Crystal record: TlGeI3 (R-3)

TlGeI3 was derived from TlSnCl3 (R-3; itself a constructed crystal) by replacing Cl by I, then replacing Sn by Ge.

Structure relaxed by PBEsol in our DFT code. Relaxed separately: the hybrid HSE06 (our DFT code) and the machine-learned potential PET-OMat-S.

Computing times, on virtual CPUs of a shared AMD EPYC server
Method | k-points | One run
PBEsol (our DFT code) | 4×4×4 | 28 s on 1 CPU
r2SCAN (VASP) | 4×4×4 | not given
mTASK (VASP) | 4×4×4 | not given
HSE06 (our DFT code) | 2×2×2 | 47 s on 1 CPU
HISS (our DFT code) | 2×2×2 | 73 s on 1 CPU
PET-OMat-S | n/a | under 1 s on 1 CPU
One run is the wall time to compute the 10-atom cell from scratch, at fixed geometry with those k-points, plus any analysis of its bands, orbitals and charges, which differs between methods. Semilocal runs correct the energies, forces and stresses of HSE06 (our DFT code) and HISS (our DFT code) for a coarse k-mesh, and a single run's time leaves them out.

Spin-orbit coupling is left out of the properties listed below, though the crystal holds I and Tl. The formation energy's elemental references include the I2 molecule. The HSE06 k-mesh is coarse, which can put its gap about 0.05 eV off.

Band gap (eV): PBEsol gives 1.64, HSE06 gives 3.24
Formation energy (eV/atom): PBEsol gives −0.591, HSE06 gives −0.553, PET-OMat-S gives −0.579
Volume per atom (Å³): PBEsol gives 39.52, HSE06 gives 46.32, PET-OMat-S gives 44.38
Mean static permittivity: PBEsol gives 21.8
Bulk modulus (GPa): PBEsol gives 17, PET-OMat-S gives 6
Harmonic-mean hole mass (m_e): PBEsol gives 0.38, HSE06 gives 0.70

In PBEsol the gap is indirect; the valence edge is mainly I p; the conduction edge is mainly Ge p and Tl p.

At 0 K, PBEsol finds no imaginary vibration at the zone centre, though r2SCAN in the program VASP finds almost no stiffness against one strain.

The crystal is trigonal (R-3). Its primitive cell in fractional coordinates:
a, b, c = 8.943, 8.943, 8.943 Å; α, β, γ = 50.73°, 50.73°, 50.73°
I 0.0711 0.4426 0.7079
I 0.9289 0.5574 0.2921
I 0.4426 0.7079 0.0711
I 0.5574 0.2921 0.9289
I 0.7079 0.0711 0.4426
I 0.2921 0.9289 0.5574
Ge 0.6678 0.6678 0.6678
Ge 0.3322 0.3322 0.3322
Tl 0.8461 0.8461 0.8461
Tl 0.1539 0.1539 0.1539

Tl has 6 I at 3.38 to 3.45 Å; Ge has 6 I at 2.95 to 3.01 Å.